Relaxed structures from a DFT study of the gas-phase ligand exchange TaF5 + SiH(CH3)3 → TaHF4 + SiF(CH3)3

They can include metastable forms and fragments. Learned potentials proposed many of the starting structures.

The reactants' complex (3 C, 5 F, 10 H, 1 Si and 1 Ta atoms, singlet), relaxed in ωB97X-D3(BJ):
20
pbc="F F F"
Ta -1.687 1.516 -1.213
F -0.059 2.345 -0.724
F -2.524 2.955 -2.021
F -0.78 0.776 -2.686
F -2.253 1.748 0.567
F -3.024 0.215 -1.431
C 1.81 -0.32 -0.87
H 2.749 -0.72 -0.454
H 1.961 0.741 -1.112
H 1.59 -0.86 -1.804
Si 0.44 -0.539 0.36
H -0.855 -0.135 -0.341
C 0.094 -2.325 0.75
H -0.087 -2.905 -0.168
H 0.957 -2.77 1.27
H -0.787 -2.427 1.403
C 0.587 0.515 1.879
H 1.438 0.17 2.488
H -0.325 0.45 2.492
H 0.752 1.57 1.615
